Relaxed crystal structures

BaNiSi2 (Pmmn), relaxed in r2SCAN:
{"group": "Pmmn", "origin": 2, "cell": {"a": 3.932, "b": 6.473, "c": 6.508}, "sites": [["Ba", "2a", 0.25, 0.25, 0.113], ["Ni", "2b", 0.25, 0.75, 0.4275], ["Si", "4e", 0.25, 0.0555, 0.6197]]}

BaNiSi2 (Cmcm), relaxed in r2SCAN:
{"group": "Cmcm", "cell": {"a": 4.569, "b": 17.498, "c": 4.086}, "sites": [["Ba", "4c", 0, 0.1082, 0.25], ["Ni", "4c", 0, 0.3162, 0.25], ["Si", "4c", 0, 0.46, 0.25], ["Si", "4c", 0, 0.7476, 0.25]]}

CeNi2Si3 (I4/mmm), relaxed in r2SCAN:
{"group": "I4/mmm", "cell": {"a": 3.93, "c": 23.919}, "sites": [["Ce", "4e", 0, 0, 0.1502], ["Ni", "4d", 0, 0.5, 0.25], ["Ni", "4e", 0, 0, 0.4018], ["Si", "4e", 0, 0, 0.3025], ["Si", "8g", 0, 0.5, 0.0493]]}

CeNi2Si3 (I4/mmm), relaxed in PBEsol:
{"group": "I4/mmm", "cell": {"a": 3.902, "c": 23.837}, "sites": [["Ce", "4e", 0, 0, 0.15], ["Ni", "4d", 0, 0.5, 0.25], ["Ni", "4e", 0, 0, 0.4012], ["Si", "4e", 0, 0, 0.3027], ["Si", "8g", 0, 0.5, 0.0494]]}

Zr2Ni3Si4 (Cmce), relaxed in r2SCAN:
{"group": "Cmce", "cell": {"a": 5.179, "b": 13.696, "c": 6.864}, "sites": [["Zr", "8f", 0, 0.1044, 0.4019], ["Ni", "4a", 0, 0, 0], ["Ni", "8e", 0.25, 0.2721, 0.25], ["Si", "8e", 0.25, 0.4381, 0.25], ["Si", "8f", 0, 0.1823, 0.0216]]}

Zr2Ni3Si4 (Cmce), relaxed in PBEsol:
{"group": "Cmce", "cell": {"a": 5.155, "b": 13.643, "c": 6.846}, "sites": [["Zr", "8f", 0, 0.1044, 0.4021], ["Ni", "4a", 0, 0, 0], ["Ni", "8e", 0.25, 0.2723, 0.25], ["Si", "8e", 0.25, 0.4387, 0.25], ["Si", "8f", 0, 0.1825, 0.0228]]}

BaNi2Si (Pmmn), relaxed in r2SCAN:
{"group": "Pmmn", "origin": 2, "cell": {"a": 4.028, "b": 6.523, "c": 6.021}, "sites": [["Ba", "2a", 0.25, 0.25, 0.1199], ["Ni", "4e", 0.25, 0.0653, 0.5939], ["Si", "2b", 0.25, 0.75, 0.4097]]}
